Relaxed surfaces of LaSb (P-6m2)

Miller indices refer to the conventional cell with roughly a = 4.5 Å, c = 4.1 Å. A slab's termination, or an adsorbate's site, needn't be the most stable one. Unless it was free, the lattice is the bulk crystal's, which may come from another functional.

A (11-22) slab (10 La and 10 Sb atoms), relaxed in r2SCAN:
20
Lattice="6.095 0 0 0 7.7727 0 0 0 29.3051" pbc="T T F"
Sb 3.386 1.121 7.783
La 0.35 0.234 7.985
La 4.265 3.856 9.31
Sb 1.163 5.2 9.253
Sb 5.89 1.338 10.915
La 2.873 7.732 10.863
La 1.089 3.916 12.339
Sb 4.136 5.135 12.346
Sb 2.581 1.279 13.891
La 5.626 7.757 13.919
La 3.886 3.87 15.386
Sb 0.836 5.166 15.414
La 2.327 0.029 16.966
Sb 5.375 1.249 16.959
La 0.543 3.846 18.442
Sb 3.622 5.225 18.39
La 5.246 7.742 19.995
Sb 2.254 1.313 20.052
La 3.066 4.12 21.321
Sb 0.03 5.007 21.522

A (11-22) slab (20 La and 20 Sb atoms), relaxed in r2SCAN:
40
Lattice="6.095 0 0 0 15.5455 0 0 0 30.8234" pbc="T T F"
Sb 3.54 1.063 7.798
La 0.494 0.268 8.003
La 4.451 3.858 9.32
Sb 1.417 5.053 9.322
Sb 1.386 12.97 9.265
La 4.518 11.862 9.498
La 2.6 7.649 10.819
Sb 5.586 9.147 10.753
La 2.925 0.027 10.909
Sb 5.934 1.295 10.95
Sb 4.175 5.19 12.349
La 1.134 11.615 12.349
La 1.135 3.908 12.359
Sb 4.185 12.958 12.431
La 5.529 7.762 13.844
La 5.633 0.008 13.943
Sb 2.589 1.308 13.905
Sb 2.479 9.017 13.856
La 3.93 3.923 15.412
Sb 0.882 5.229 15.412
La 3.93 11.58 15.412
Sb 0.882 12.886 15.412
La 2.226 0.008 16.881
Sb 5.271 1.308 16.918
La 2.331 7.762 16.979
Sb 5.381 9.017 16.968
Sb 3.675 12.958 18.392
La 0.63 3.908 18.464
Sb 3.684 5.19 18.474
La 0.631 11.615 18.475
La 4.935 0.027 19.915
Sb 1.926 1.295 19.874
La 5.259 7.649 20.004
Sb 2.274 9.147 20.07
La 3.341 11.862 21.325
La 3.409 3.858 21.504
Sb 0.347 5.053 21.501
Sb 0.378 12.97 21.558
La 1.27 0.268 22.821
Sb 4.319 1.063 23.025

A (10-11) slab (6 La and 6 Sb atoms), relaxed in r2SCAN with the first 4 atoms held:
12
Lattice="4.4876 0 0 2.2438 5.667 0 0 0 30.2538" pbc="T T F"
Sb 2.244 0.612 13.477
La 4.488 3.002 13.948
Sb 2.244 3.614 16.305
La 2.244 0.336 16.777
Sb 4.488 0.33 7.881
La 2.244 2.687 8.278
Sb 4.488 3.261 10.679
La 2.244 5.644 11.078
Sb 4.488 0.995 19.141
La 2.244 3.365 19.577
Sb 4.488 4.011 22.095
La 4.488 0.626 22.212

A (20-21) slab (9 La and 9 Sb atoms), relaxed in r2SCAN with the first 6 atoms held:
18
Lattice="4.4876 0 0 2.2438 9.1185 0 0 0 29.9958" pbc="T T F"
La 2.244 2.075 13.094
Sb 2.244 8.775 13.387
La 2.244 5.806 14.851
Sb 4.488 3.388 15.144
La 4.488 0.418 16.609
Sb 4.488 7.119 16.902
La 2.244 8.629 8.047
Sb 4.488 6.483 8.139
Sb 2.244 1.306 9.622
La 4.488 3.754 9.709
La 4.488 7.45 11.396
Sb 2.244 5.023 11.65
La 4.488 4.194 18.392
Sb 2.244 1.745 18.537
La 4.488 7.866 20.275
Sb 2.244 5.478 20.413
La 2.244 2.522 21.651
Sb 4.488 0.435 21.96

A (30-31) slab (13 La and 13 Sb atoms), relaxed in r2SCAN with the first 12 atoms held:
26
Lattice="4.4876 0 0 2.2438 12.9692 0 0 0 31.0891" pbc="T T F"
Sb 2.244 9.449 12.146
La 2.244 2.77 12.764
Sb 4.488 0.415 13.382
La 2.244 6.705 14
Sb 4.488 4.349 14.618
La 2.244 10.64 15.236
Sb 4.488 8.284 15.854
La 4.488 1.606 16.471
Sb 4.488 12.219 17.089
La 4.488 5.541 17.707
Sb 2.244 3.185 18.325
La 4.488 9.475 18.943
La 2.244 12.339 8.084
Sb 4.488 10.267 8.393
Sb 2.244 1.361 9.421
La 4.488 3.619 9.508
La 4.488 7.924 10.428
Sb 2.244 5.527 10.718
La 4.488 11.78 11.591
Sb 2.244 7.181 19.438
La 2.244 0.281 20.143
Sb 4.488 2.558 20.621
Sb 2.244 11.055 20.853
La 2.244 4.716 21.5
La 2.244 8.376 22.518
Sb 4.488 6.365 23.2
